Relaxed point defects in InScSi2Se6 (R3)

Each is one defect in a periodic cell, named by the atoms that it adds and removes. Nearby atoms may have rearranged, and its site needn't be the most stable one. Unless it was free, the lattice is the bulk crystal's, which may come from another functional.

One Sc vacancy (In5Sc4Se30Si10, charge -3), relaxed in r2SCAN+rVV10:
49
Lattice="0 -7.5063 -6.7493 9.751 -5.6297 0 -3.2503 -9.3829 6.7493" pbc="T T T"
Si 0.061 -7.507 -5.598
Se 8.672 -15.07 -5.038
Se 5.437 -13.089 -4.997
Se 8.616 -11.284 -4.978
Se 2.125 -11.223 -5.024
Se 5.459 -9.413 -5.007
Se 2.171 -7.493 -4.897
Se 1.083 -13.121 -1.894
Se 7.577 -16.842 -1.77
Se 4.358 -15.035 -1.761
Se 7.554 -13.173 -1.774
Se 7.634 -9.383 -1.761
Se 4.291 -11.239 -1.743
Se 1.121 -9.346 -1.727
Se 4.316 -7.537 -1.738
Se 1.062 -5.58 -1.738
Si 0.033 -11.302 -1.16
Si 3.196 -16.927 -1.139
Si 6.48 -11.26 -1.149
Si 3.267 -5.6 -1.124
Sc 3.27 -20.602 -0.008
In 6.713 -18.89 -0.004
In 0.006 -18.496 -0.004
Sc 6.466 -15.045 -0.025
In 2.99 -13.308 -0.005
Sc 3.244 -9.412 -0.024
In -0.009 -7.522 -0.004
In 6.505 -7.501 0.006
Sc 0.029 -3.72 -0.019
Si 3.26 -16.842 1.136
Si -0.036 -11.311 1.118
Si 6.482 -11.291 1.115
Si 3.24 -5.609 1.139
Se 5.494 -16.911 1.672
Se 5.392 -13.195 1.688
Se 2.182 -11.226 1.705
Se -1.142 -9.366 1.694
Se 2.205 -7.556 1.735
Se -1.064 -5.588 1.714
Se -1.031 -13.177 1.802
Se 5.356 -9.4 1.752
Se 2.163 -15.043 1.871
Se 1.081 -9.365 4.909
Se -2.144 -7.512 4.902
Se 1.121 -13.095 5.027
Se -2.203 -11.27 5.004
Se 4.379 -11.305 5.047
Se 4.288 -14.995 5.056
Si 6.523 -14.945 5.625

One In vacancy (In4Sc5Se30Si10, charge +1), relaxed in r2SCAN+rVV10:
49
Lattice="0 -7.5063 -6.7493 9.751 -5.6297 0 -3.2503 -9.3829 6.7493" pbc="T T T"
Si -0.011 -7.515 -5.613
Se 8.676 -15.068 -5.01
Se 5.443 -13.114 -5.043
Se 2.124 -11.278 -4.954
Se 8.615 -11.254 -5
Se 5.427 -9.429 -5.017
Se 2.193 -7.464 -5.007
Se 7.568 -16.839 -1.784
Se 7.571 -13.196 -1.806
Se 1.201 -9.409 -1.845
Se 7.63 -9.391 -1.77
Se 4.294 -7.512 -1.759
Se 1.006 -5.614 -1.752
Se 4.395 -14.98 -1.742
Se 1.045 -13.153 -1.734
Se 4.315 -11.21 -1.686
Si 3.261 -16.87 -1.153
Si 6.545 -11.316 -1.183
Si 0.013 -11.195 -1.192
Si 3.158 -5.64 -1.155
In 6.503 -18.774 -0.045
In -0.005 -18.748 0.007
Sc -0.001 -15.01 -0.016
Sc 6.577 -14.956 -0.011
In 3.261 -13.154 0.018
Sc 3.173 -9.324 0.006
In 6.52 -7.523 -0.026
Sc -0.018 -3.844 0.015
Si 3.268 -16.89 1.131
Si 6.567 -11.274 1.18
Si -0.025 -11.183 1.163
Si 3.21 -5.691 1.228
Se 5.471 -16.871 1.718
Se -1.054 -13.16 1.696
Se 2.178 -11.228 1.742
Se 5.366 -9.393 1.699
Se 2.12 -15.019 1.768
Se 5.444 -13.174 1.76
Se -1.151 -9.352 1.785
Se 2.177 -7.581 1.805
Se -1.033 -5.605 1.778
Se 4.306 -14.984 4.989
Se -2.168 -11.319 5.009
Se 4.31 -11.286 4.955
Se 1.066 -9.312 4.971
Se -2.11 -7.514 4.973
Se 1.105 -13.138 5.054
Si 6.511 -15.027 5.604
Sc 3.264 -13.13 6.741

One Si vacancy (In5Sc5Se30Si9, charge +2), loosely relaxed in r2SCAN+rVV10:
49
Lattice="0 -7.5063 -6.7493 9.751 -5.6297 0 -3.2503 -9.3829 6.7493" pbc="T T T"
In 3.253 -9.367 -6.712
Se -0.084 -7.356 -5.306
Se 5.478 -13.07 -5.056
Se 8.707 -15.146 -4.966
Se 2.112 -11.234 -5.005
Se 5.501 -9.483 -4.991
Se 2.289 -7.435 -4.942
Se 7.571 -16.696 -1.832
Se 1.042 -13.135 -1.78
Se 7.55 -13.114 -1.754
Se 4.269 -11.195 -1.754
Se 1.135 -9.313 -1.779
Se 7.603 -9.341 -1.76
Se 4.302 -7.53 -1.792
Se 1.004 -5.578 -1.806
Se 4.354 -14.979 -1.747
Si 0.013 -11.193 -1.154
Si 3.2 -5.633 -1.175
Si 3.232 -16.862 -1.123
Si 6.46 -11.217 -1.121
In 6.573 -18.473 -0.165
Sc 0.065 -14.945 -0.009
Sc 6.475 -14.918 0.01
In 3.231 -13.091 0.002
Sc 3.216 -9.354 -0.016
In 6.419 -7.565 0.009
In -0.022 -7.483 0.013
Sc -0.012 -3.807 -0.033
Si 3.254 -16.9 1.147
Si -0.043 -11.2 1.12
Si 3.255 -5.597 1.102
Si 6.452 -11.224 1.153
Se -1.143 -13.14 1.696
Se 2.154 -11.205 1.739
Se 2.18 -7.505 1.741
Se 5.458 -16.866 1.755
Se 2.074 -15.049 1.819
Se 5.396 -13.157 1.785
Se 5.31 -9.351 1.8
Se -1.171 -9.328 1.781
Se -1.101 -5.527 1.785
Se 1.008 -13.094 4.861
Se 4.316 -11.297 5.028
Se 1.034 -9.345 5.012
Se -2.237 -11.199 5.133
Se 4.321 -14.953 5.167
Se -2.166 -7.482 5.154
Si 6.473 -14.962 5.821
Sc 2.973 -13.08 6.566

One Si vacancy (In5Sc5Se30Si9, charge -2), relaxed in r2SCAN+rVV10:
49
Lattice="0 -7.5063 -6.7493 9.751 -5.6297 0 -3.2503 -9.3829 6.7493" pbc="T T T"
Si -0.005 -7.512 -5.611
Se 8.694 -15.058 -4.989
Se 8.615 -11.27 -4.954
Se 2.198 -7.466 -5.004
Se 5.446 -9.401 -4.928
Se 1.138 -9.411 -1.794
Se 7.556 -16.864 -1.71
Se 4.385 -15.007 -1.731
Se 1.076 -13.188 -1.745
Se 7.57 -13.165 -1.726
Se 4.314 -11.217 -1.725
Se 7.634 -9.378 -1.725
Se 4.221 -7.357 -1.468
Se 1.263 -5.596 -1.479
Si 3.252 -16.889 -1.1
Si 0.017 -11.264 -1.125
Si 6.504 -11.245 -1.088
In 6.481 -18.797 0.037
Sc 0.012 -15.02 0.008
Sc 6.516 -15.004 0.009
In 3.26 -13.11 0.023
Sc 3.253 -9.316 0.013
In 0.053 -7.481 0.002
In 6.468 -7.497 0.025
Si 3.246 -5.635 0.025
Sc 0.049 -3.778 0.017
Sc 6.434 -3.778 0.029
In 3.236 -1.929 0.029
Si 0.009 -11.26 1.144
Si 3.247 -16.886 1.169
Si 6.509 -11.238 1.182
Se 2.271 -7.385 1.519
Se 5.24 -5.605 1.506
Se 2.224 -3.924 1.523
Se 5.456 -16.843 1.761
Se 2.116 -14.996 1.787
Se -1.048 -13.189 1.764
Se 5.453 -13.188 1.764
Se 2.189 -11.221 1.784
Se -1.129 -9.379 1.761
Se 5.351 -9.393 1.824
Se -1.06 -5.594 1.804
Se 4.3 -14.955 4.989
Se -2.195 -11.282 4.974
Se 4.313 -11.294 5.022
Se 1.062 -9.34 5.017
Se -2.116 -7.499 5.02
Se 1.017 -13.279 5.274
Si 6.48 -15.02 5.617

One Si vacancy (In5Sc5Se30Si9, charge -4), relaxed in r2SCAN+rVV10:
49
Lattice="0 -7.5063 -6.7493 9.751 -5.6297 0 -3.2503 -9.3829 6.7493" pbc="T T T"
Se 8.748 -14.909 -5.252
Se 8.666 -11.374 -5.257
Se 2.01 -7.421 -5.241
Se 5.397 -9.427 -5.074
Se 5.447 -13.097 -4.985
Se 2.098 -11.281 -4.948
Se 7.585 -16.859 -1.767
Se 4.431 -15.057 -1.825
Se 1.04 -13.208 -1.769
Se 7.543 -13.215 -1.783
Se 4.331 -11.216 -1.768
Se 1.183 -9.42 -1.783
Se 7.638 -9.406 -1.835
Se 4.303 -7.522 -1.76
Se 1.058 -5.562 -1.744
Si 3.227 -16.902 -1.206
Si 6.526 -11.27 -1.173
Si 0.027 -11.28 -1.141
Si 3.244 -5.597 -1.123
In 6.5 -18.847 -0.026
Sc -0.078 -15.056 -0.025
Sc 6.483 -15.05 -0.044
In 3.241 -13.177 -0.027
Sc 3.28 -9.385 -0.028
In 0.009 -7.497 -0.025
In 6.562 -7.476 -0.038
Sc -0.012 -3.675 -0.003
Si 3.223 -16.908 1.064
Si 0.001 -11.259 1.126
Si 6.544 -11.269 1.095
Si 3.261 -5.61 1.146
Se 5.418 -16.858 1.701
Se 2.096 -15.039 1.72
Se 5.479 -13.182 1.711
Se 2.195 -11.171 1.742
Se -1.182 -9.403 1.729
Se 5.389 -9.401 1.714
Se 2.24 -7.569 1.723
Se -1.029 -5.554 1.732
Se -1.043 -13.16 1.768
Se 4.309 -11.292 4.917
Se 1.053 -9.325 4.917
Se 1.122 -13.115 4.995
Se 4.447 -14.984 5.205
Se -2.299 -11.173 5.218
Se -2.189 -7.639 5.184
Si 6.502 -15.006 6.725
Sc 3.296 -13.166 6.704
In -0.086 -11.207 6.733

One Si vacancy (In5Sc5Se30Si9, charge +1, atomic moments summing to 0.6 μB), loosely relaxed in r2SCAN+rVV10:
49
Lattice="0 -7.5063 -6.7493 9.751 -5.6297 0 -3.2503 -9.3829 6.7493" pbc="T T T"
In 3.248 -9.314 -6.66
Se -0.115 -7.397 -5.196
Se 5.415 -13.051 -5.05
Se 8.434 -15.171 -5.021
Se 2.069 -11.2 -4.979
Se 5.538 -9.464 -4.984
Se 2.46 -7.339 -4.973
Se 7.578 -16.729 -1.844
Se 4.388 -15.002 -1.785
Se 1.072 -13.135 -1.796
Se 7.54 -13.131 -1.782
Se 4.269 -11.192 -1.764
Se 7.595 -9.357 -1.799
Se 1.123 -9.321 -1.795
Se 4.268 -7.501 -1.793
Se 0.974 -5.554 -1.786
Si 0.021 -11.214 -1.166
Si 3.167 -5.6 -1.16
Si 3.252 -16.87 -1.14
Si 6.466 -11.224 -1.143
In 6.603 -18.522 -0.16
Sc 0.097 -14.966 0.005
Sc 6.488 -14.94 -0.015
In 3.261 -13.104 -0.024
Sc 3.21 -9.355 -0.017
In -0.032 -7.489 -0.012
In 6.379 -7.537 -0.048
Sc -0.075 -3.759 0.02
Si 3.286 -16.886 1.13
Si -0.025 -11.218 1.108
Si 6.466 -11.236 1.13
Si 3.202 -5.566 1.116
Se 5.49 -16.884 1.735
Se -1.111 -13.148 1.707
Se 2.168 -11.202 1.73
Se 2.167 -7.504 1.733
Se 2.191 -14.98 1.789
Se 5.418 -13.164 1.754
Se 5.281 -9.39 1.776
Se -1.162 -9.349 1.757
Se -1.092 -5.596 1.773
Se 1.002 -13.073 4.902
Se 4.33 -11.311 5.032
Se 1.061 -9.348 4.991
Se 4.339 -14.932 5.16
Se -2.248 -11.177 5.206
Se -2.163 -7.519 5.189
Si 6.456 -14.959 5.975
Sc 2.995 -13.098 6.593

One Si vacancy (In5Sc5Se30Si9, charge -1, atomic moments summing to 0.6 μB), relaxed in r2SCAN+rVV10:
49
Lattice="0 -7.5063 -6.7493 9.751 -5.6297 0 -3.2503 -9.3829 6.7493" pbc="T T T"
Sc 6.443 -11.26 -6.72
In 3.219 -9.42 -6.709
Si -0.014 -7.505 -5.615
Se 8.696 -15.055 -4.977
Se 8.604 -11.263 -4.956
Se 2.185 -7.465 -4.995
Se 5.431 -9.404 -4.918
Se 1.165 -9.416 -1.795
Se 7.563 -16.855 -1.724
Se 4.376 -15.001 -1.727
Se 1.073 -13.19 -1.746
Se 7.574 -13.167 -1.744
Se 4.331 -11.222 -1.73
Se 7.648 -9.381 -1.738
Se 1.274 -5.608 -1.464
Se 4.221 -7.338 -1.442
Si 3.24 -16.886 -1.096
Si 0.02 -11.264 -1.138
Si 6.518 -11.249 -1.104
In 6.473 -18.796 0.027
Sc 0.002 -15.019 0.017
Sc 6.51 -15.012 0.004
In 3.252 -13.123 0.025
Sc 3.266 -9.33 0.022
In 0.046 -7.523 -0.013
In 6.505 -7.521 0.015
Si 3.242 -5.621 0.047
Sc 0.059 -3.743 0.018
Si 0.012 -11.26 1.144
Si 3.236 -16.888 1.183
Si 6.519 -11.248 1.191
Se 2.264 -7.382 1.514
Se 5.254 -5.631 1.491
Se 2.221 -3.926 1.539
Se 5.451 -16.845 1.757
Se 2.104 -15.001 1.805
Se -1.062 -13.178 1.764
Se 5.455 -13.189 1.762
Se 2.193 -11.224 1.782
Se -1.128 -9.378 1.762
Se 5.371 -9.398 1.82
Se -1.041 -5.599 1.772
Se 4.29 -14.951 4.993
Se -2.193 -11.27 4.968
Se 4.302 -11.286 5.012
Se 1.051 -9.343 5.024
Se -2.12 -7.489 5.017
Se 0.996 -13.277 5.287
Si 6.475 -15.011 5.609

One Si vacancy (In5Sc5Se30Si9, charge -3, atomic moments summing to 0.7 μB), loosely relaxed in r2SCAN+rVV10:
49
Lattice="0 -7.5063 -6.7493 9.751 -5.6297 0 -3.2503 -9.3829 6.7493" pbc="T T T"
Se 8.754 -14.892 -5.274
Se 8.693 -11.407 -5.272
Se 2.002 -7.454 -5.26
Se 5.415 -9.424 -5.055
Se 5.442 -13.099 -4.991
Se 2.099 -11.276 -4.955
Se 7.576 -16.859 -1.776
Se 4.4 -15.03 -1.796
Se 1.058 -13.19 -1.769
Se 7.564 -13.204 -1.786
Se 4.315 -11.23 -1.762
Se 1.162 -9.398 -1.778
Se 7.639 -9.414 -1.839
Se 4.305 -7.529 -1.771
Se 1.057 -5.58 -1.756
Si 3.225 -16.905 -1.195
Si 6.521 -11.271 -1.172
Si 0.017 -11.271 -1.146
Si 3.245 -5.606 -1.129
In 6.493 -18.833 -0.022
Sc -0.075 -15.052 -0.022
Sc 6.495 -15.04 -0.044
In 3.239 -13.172 -0.019
Sc 3.275 -9.381 -0.033
In 0.012 -7.493 -0.026
In 6.548 -7.484 -0.045
Sc -0.006 -3.681 -0.015
Si 3.235 -16.903 1.076
Si -0.002 -11.259 1.122
Si 6.525 -11.266 1.096
Si 3.257 -5.61 1.14
Se 5.435 -16.856 1.699
Se 2.112 -15.028 1.73
Se 5.462 -13.189 1.713
Se 2.201 -11.2 1.723
Se -1.156 -9.382 1.729
Se 5.375 -9.395 1.719
Se 2.221 -7.568 1.72
Se -1.047 -5.582 1.733
Se -1.05 -13.158 1.77
Se 4.309 -11.289 4.919
Se 1.049 -9.33 4.927
Se 1.122 -13.123 4.985
Se 4.484 -14.984 5.228
Se -2.291 -11.142 5.228
Se -2.213 -7.64 5.203
Sc 3.293 -13.161 6.709
In -0.063 -11.231 6.733
Si -3.241 -9.377 6.726

One Se vacancy (In5Sc5Se29Si10, charge +2), loosely relaxed in r2SCAN+rVV10:
49
Lattice="0 -7.5063 -6.7493 9.751 -5.6297 0 -3.2503 -9.3829 6.7493" pbc="T T T"
In 3.56 -9.44 -6.475
Si 0.199 -7.891 -5.656
Se 8.733 -11.487 -5.371
Se 5.452 -13.083 -5.007
Se 2.109 -11.256 -4.975
Se 2.306 -7.533 -4.984
Se 8.664 -15.196 -4.94
Se 5.685 -9.496 -4.912
Se 7.596 -16.697 -1.867
Se 4.35 -15.006 -1.796
Se 1.06 -13.179 -1.821
Se 7.58 -13.114 -1.796
Se 4.337 -11.181 -1.765
Se 1.189 -9.368 -1.816
Se 4.301 -7.498 -1.777
Se 7.689 -9.313 -1.673
Se 1.005 -5.516 -1.736
Si 0.029 -11.236 -1.194
Si 3.234 -16.887 -1.135
Si 6.525 -11.221 -1.108
Si 3.212 -5.599 -1.125
In 6.586 -18.51 -0.171
In 0.019 -7.589 -0.065
Sc 0.032 -14.991 -0.049
Sc 6.496 -14.941 -0.047
In 3.241 -13.128 -0.045
Sc 3.251 -9.381 -0.015
In 6.408 -7.55 0.049
Sc -0.122 -4.042 0.239
Si 3.308 -16.869 1.138
Si 0.004 -11.26 1.077
Si 3.246 -5.651 1.145
Si 6.45 -11.285 1.166
Se 5.512 -16.821 1.725
Se -1.111 -13.18 1.66
Se 5.378 -13.208 1.74
Se 2.189 -11.243 1.712
Se -1.133 -9.392 1.723
Se 2.169 -7.564 1.749
Se 2.096 -15.028 1.757
Se 5.324 -9.402 1.808
Se -1.116 -5.763 1.882
Se 4.228 -15.002 4.932
Se -2.122 -7.442 4.937
Se 0.995 -13.031 4.991
Se 4.334 -11.28 4.98
Se 1.005 -9.435 5.053
Si 6.126 -14.389 5.933
Sc 3.202 -13.187 6.619

One Se vacancy (In5Sc5Se29Si10, charge -2), loosely relaxed in r2SCAN+rVV10:
49
Lattice="0 -7.5063 -6.7493 9.751 -5.6297 0 -3.2503 -9.3829 6.7493" pbc="T T T"
Si -0.007 -7.506 -5.664
Se 5.297 -9.405 -5.094
Se 5.44 -13.112 -4.981
Se 8.565 -11.262 -5.02
Se 8.68 -15.034 -4.899
Se 2.133 -7.335 -4.894
Se 2.078 -11.385 -4.767
Se 4.406 -15.011 -1.764
Se 4.37 -11.214 -1.765
Se 1.127 -9.364 -1.757
Se 7.555 -16.914 -1.742
Se 1.044 -13.2 -1.726
Se 7.617 -13.152 -1.742
Se 7.724 -9.314 -1.739
Se 4.287 -7.552 -1.741
Se 1.079 -5.449 -1.708
Si 3.231 -16.903 -1.173
Si 0.009 -11.26 -1.139
Si 6.572 -11.211 -1.141
Si 3.277 -5.597 -1.101
In 6.502 -18.905 -0.031
Sc -0.051 -15.072 0.034
Sc 6.511 -15.034 -0.014
In 3.257 -13.156 -0.018
Sc 3.276 -9.39 -0.042
In 6.52 -7.476 0.001
In 0.035 -7.403 0.015
Sc 6.432 -3.731 -0.008
Sc 0.222 -3.384 -0.039
Si 3.214 -16.926 1.093
Si 0 -11.242 1.123
Si 6.571 -11.237 1.123
Si 3.233 -5.61 1.178
Se 5.432 -16.887 1.688
Se 2.138 -15.015 1.738
Se 5.493 -13.174 1.721
Se 2.211 -11.226 1.718
Se -1.134 -9.36 1.748
Se 5.378 -9.391 1.744
Se 2.226 -7.61 1.705
Se -0.98 -5.47 1.692
Se -1.053 -13.15 1.77
Se 1.209 -13.203 4.922
Se 4.307 -11.313 4.948
Se 1.053 -9.271 4.939
Se 4.273 -14.953 5.099
Se -2.139 -7.762 5.052
Si 6.535 -15.462 5.579
In -0.342 -11.259 6.517

One Se vacancy (In5Sc5Se29Si10, charge -1, atomic moments summing to 0.6 μB), relaxed in r2SCAN+rVV10:
49
Lattice="0 -7.5063 -6.7493 9.751 -5.6297 0 -3.2503 -9.3829 6.7493" pbc="T T T"
Si -0.002 -7.513 -5.638
Se 5.359 -9.422 -5.073
Se 5.436 -13.092 -4.985
Se 8.584 -11.268 -5.012
Se 8.667 -15.037 -4.9
Se 2.088 -11.318 -4.858
Se 2.17 -7.39 -4.916
Se 7.549 -16.908 -1.752
Se 4.399 -15.011 -1.778
Se 1.058 -13.181 -1.752
Se 7.594 -13.159 -1.756
Se 4.349 -11.207 -1.766
Se 1.121 -9.359 -1.765
Se 4.286 -7.523 -1.758
Se 7.694 -9.323 -1.74
Se 1.051 -5.455 -1.731
Si 3.243 -16.903 -1.171
Si 0.001 -11.258 -1.146
Si 6.549 -11.224 -1.146
Si 3.249 -5.586 -1.124
In 3.062 -1.856 -0.073
In 6.509 -18.886 -0.035
Sc -0.025 -15.042 0.011
Sc 6.504 -15.034 -0.018
In 3.257 -13.152 -0.017
Sc 3.261 -9.372 -0.043
In 6.498 -7.479 0.007
In 0.011 -7.435 -0.008
Sc 0.097 -3.527 0.023
Si 3.24 -16.913 1.097
Si 0.006 -11.243 1.119
Si 6.531 -11.236 1.119
Si 3.241 -5.612 1.15
Se 5.449 -16.886 1.7
Se 2.137 -15.019 1.742
Se 5.476 -13.175 1.726
Se 2.212 -11.215 1.717
Se -1.139 -9.366 1.744
Se 5.359 -9.379 1.747
Se 2.198 -7.571 1.713
Se -1.015 -5.504 1.704
Se -1.05 -13.16 1.754
Se 1.145 -13.136 4.949
Se 4.313 -11.316 4.95
Se 1.049 -9.305 4.958
Se 4.332 -15.005 5.089
Se -2.116 -7.732 5.051
Si 6.606 -15.421 5.615
Sc 3.222 -13.141 6.715

One interstitial Sc atom (In5Sc6Se30Si10, charge +3), relaxed in r2SCAN+rVV10:
51
Lattice="0 -7.5063 -6.7493 9.751 -5.6297 0 -3.2503 -9.3829 6.7493" pbc="T T T"
Si -0.058 -7.516 -5.554
Se 5.489 -13.118 -4.957
Se 2.145 -11.27 -5.026
Se 5.429 -9.432 -5.039
Se 2.198 -7.469 -5.024
Se 8.742 -15.096 -4.891
Se 8.601 -11.252 -4.927
Sc 3.251 -9.38 -3.408
Se 7.546 -16.853 -1.753
Se 1.116 -13.187 -1.771
Se 7.616 -9.324 -1.76
Se 4.367 -14.986 -1.702
Se 7.597 -13.153 -1.737
Se 4.303 -11.201 -1.695
Se 1.142 -9.383 -1.711
Se 4.287 -7.558 -1.683
Se 1.008 -5.589 -1.717
Si 3.257 -16.891 -1.093
Si -0.016 -11.321 -1.141
Si 6.551 -11.23 -1.121
Si 3.189 -5.601 -1.118
In 6.492 -18.761 0.027
Sc 6.512 -15.016 0.011
Sc 0.012 -14.95 -0.032
Sc 6.55 -3.812 -0.016
Sc -0.058 -3.73 -0.009
In 3.198 -13.236 0.135
In 6.608 -7.552 0.142
In -0.071 -7.402 0.13
Sc 3.224 -9.387 0.181
Si 0.002 -11.253 1.135
Si 3.267 -16.824 1.183
Si 6.471 -11.245 1.157
Si 3.321 -5.688 1.16
Se 5.452 -16.85 1.797
Se -1.064 -13.178 1.759
Se 5.438 -13.179 1.77
Se 2.19 -11.259 1.798
Se -1.125 -9.368 1.772
Se 5.36 -9.361 1.824
Se 2.154 -7.526 1.82
Se -1.087 -5.527 1.813
Se 2.052 -15.028 1.858
Se 1.171 -13.187 4.953
Se -2.227 -11.307 4.977
Se 4.308 -11.306 5.03
Se 1.071 -9.29 4.975
Se -2.129 -7.506 5.023
Se 4.297 -15.039 5.053
Si 6.505 -15.011 5.667
In 0.018 -11.256 6.467

One interstitial Sc atom (In5Sc6Se30Si10, charge +2, atomic moments summing to 0.7 μB), relaxed in r2SCAN+rVV10:
51
Lattice="0 -7.5063 -6.7493 9.751 -5.6297 0 -3.2503 -9.3829 6.7493" pbc="T T T"
Si -0.062 -7.511 -5.563
Se 5.488 -13.088 -4.953
Se 2.119 -11.267 -4.997
Se 5.456 -9.432 -5.028
Se 2.19 -7.464 -5.027
Se 8.728 -15.086 -4.909
Se 8.605 -11.243 -4.936
Sc 3.266 -9.365 -3.402
Se 7.533 -16.864 -1.753
Se 1.099 -13.18 -1.762
Se 7.623 -9.357 -1.753
Se 4.371 -14.984 -1.708
Se 7.593 -13.175 -1.731
Se 4.302 -11.231 -1.669
Se 1.123 -9.38 -1.732
Se 4.301 -7.558 -1.679
Se 1.026 -5.6 -1.713
Si 3.263 -16.892 -1.091
Si -0.029 -11.306 -1.145
Si 6.549 -11.251 -1.111
Si 3.203 -5.6 -1.107
In 6.5 -18.769 0.027
Sc 0.019 -14.966 -0.033
Sc 6.501 -15.016 0.016
Sc 6.532 -3.809 -0.011
Sc -0.047 -3.741 -0.003
In 3.204 -13.222 0.12
Sc 3.209 -9.375 0.149
In 6.58 -7.537 0.112
In -0.061 -7.423 0.122
Si 0.005 -11.253 1.129
Si 3.278 -16.833 1.185
Si 6.468 -11.245 1.165
Si 3.313 -5.658 1.168
Se 5.465 -16.843 1.799
Se 2.063 -15.028 1.845
Se -1.053 -13.18 1.755
Se 5.433 -13.184 1.775
Se 2.192 -11.254 1.791
Se -1.129 -9.377 1.77
Se 5.343 -9.365 1.812
Se 2.165 -7.514 1.812
Se -1.094 -5.538 1.817
Se 4.304 -15.019 5.039
Se 1.159 -13.169 4.961
Se -2.227 -11.305 4.986
Se 4.316 -11.305 5.036
Se 1.08 -9.306 4.978
Se -2.112 -7.513 5.017
Si 6.502 -15.006 5.66
In 0.012 -11.257 6.507

One interstitial In atom (In6Sc5Se30Si10, charge +1), relaxed in r2SCAN+rVV10:
51
Lattice="0 -7.5063 -6.7493 9.751 -5.6297 0 -3.2503 -9.3829 6.7493" pbc="T T T"
Si -0.042 -7.487 -5.743
Se 2.017 -11.295 -5.157
Se 5.525 -9.474 -5.236
Se 2.182 -7.385 -5.249
Se 8.586 -11.264 -5.063
Se 8.78 -15.064 -5.019
Se 5.465 -12.992 -4.971
In 3.266 -9.371 -3.447
Se 1.13 -13.093 -1.777
Se 7.536 -9.373 -1.776
Se 1.036 -5.67 -1.767
Se 7.575 -16.828 -1.734
Se 4.412 -14.954 -1.747
Se 7.59 -13.161 -1.699
Se 4.278 -11.299 -1.529
Se 1.086 -9.307 -1.541
Se 4.394 -7.551 -1.545
Si 3.285 -16.864 -1.225
Si -0.006 -11.266 -1.057
Si 3.208 -5.637 -1.116
Si 6.522 -11.269 -1.045
Sc 0.022 -14.934 -0.159
Sc -0.049 -3.772 -0.16
In 6.505 -18.772 -0.044
Sc 6.519 -15.008 0.023
In 3.261 -13.219 0.168
Sc 3.247 -9.395 0.239
In -0.062 -7.479 0.197
In 6.559 -7.487 0.158
Si 3.281 -16.871 1.036
Si 3.287 -5.637 1.142
Si -0.021 -11.287 1.208
Si 6.514 -11.255 1.225
Se 5.442 -16.875 1.723
Se -1.075 -13.247 1.725
Se 2.053 -15.093 1.756
Se 5.503 -13.209 1.84
Se -1.03 -5.51 1.799
Se 2.165 -11.269 1.866
Se -1.176 -9.426 1.859
Se 5.404 -9.37 1.887
Se 2.207 -7.506 1.866
Se 4.281 -15.05 4.907
Se 1.115 -13.203 4.884
Se -2.224 -11.314 4.854
Se 4.342 -11.285 4.91
Se 1.091 -9.287 4.877
Se -2.138 -7.484 4.899
Si 6.484 -15.01 5.49
In 0 -11.243 6.449
Sc 3.293 -13.18 6.574

One interstitial In atom (In6Sc5Se30Si10, charge +3), loosely relaxed in r2SCAN+rVV10:
51
Lattice="0 -7.5063 -6.7493 9.751 -5.6297 0 -3.2503 -9.3829 6.7493" pbc="T T T"
Si -0.05 -7.523 -5.628
Se 2.143 -11.254 -5.114
Se 5.415 -9.437 -5.142
Se 2.215 -7.501 -5.14
Se 5.49 -13.1 -4.996
Se 8.612 -11.26 -4.998
Se 8.762 -15.099 -4.943
In 3.26 -9.394 -3.448
Se 7.556 -16.848 -1.791
Se 1.136 -13.164 -1.82
Se 7.608 -13.151 -1.763
Se 7.596 -9.324 -1.807
Se 1.012 -5.609 -1.764
Se 4.383 -14.977 -1.747
Se 4.304 -11.231 -1.71
Se 1.121 -9.35 -1.736
Se 4.317 -7.55 -1.71
Si 3.264 -16.884 -1.162
Si -0.004 -11.307 -1.179
Si 6.553 -11.233 -1.15
Si 3.194 -5.603 -1.169
Sc 0.024 -14.947 -0.113
Sc -0.049 -3.727 -0.091
In 6.498 -18.761 -0.032
Sc 6.518 -15.014 -0.031
In 3.208 -13.246 0.115
Sc 3.222 -9.387 0.141
In 6.615 -7.552 0.124
In -0.074 -7.396 0.123
Si 3.268 -16.838 1.114
Si 0.004 -11.26 1.095
Si 6.469 -11.241 1.127
Si 3.326 -5.675 1.112
Se 5.448 -16.854 1.74
Se -1.06 -13.193 1.698
Se 5.451 -13.187 1.745
Se -1.127 -9.378 1.741
Se 2.046 -15.051 1.796
Se 2.19 -11.263 1.762
Se 5.355 -9.359 1.797
Se 2.17 -7.516 1.782
Se -1.085 -5.501 1.767
Se 1.172 -13.199 4.878
Se -2.237 -11.312 4.878
Se 1.089 -9.273 4.883
Se 4.297 -15.049 5.002
Se 4.311 -11.306 4.975
Se -2.124 -7.505 4.953
Si 6.513 -15.017 5.591
In 0.019 -11.245 6.348
Sc 3.299 -13.205 6.668
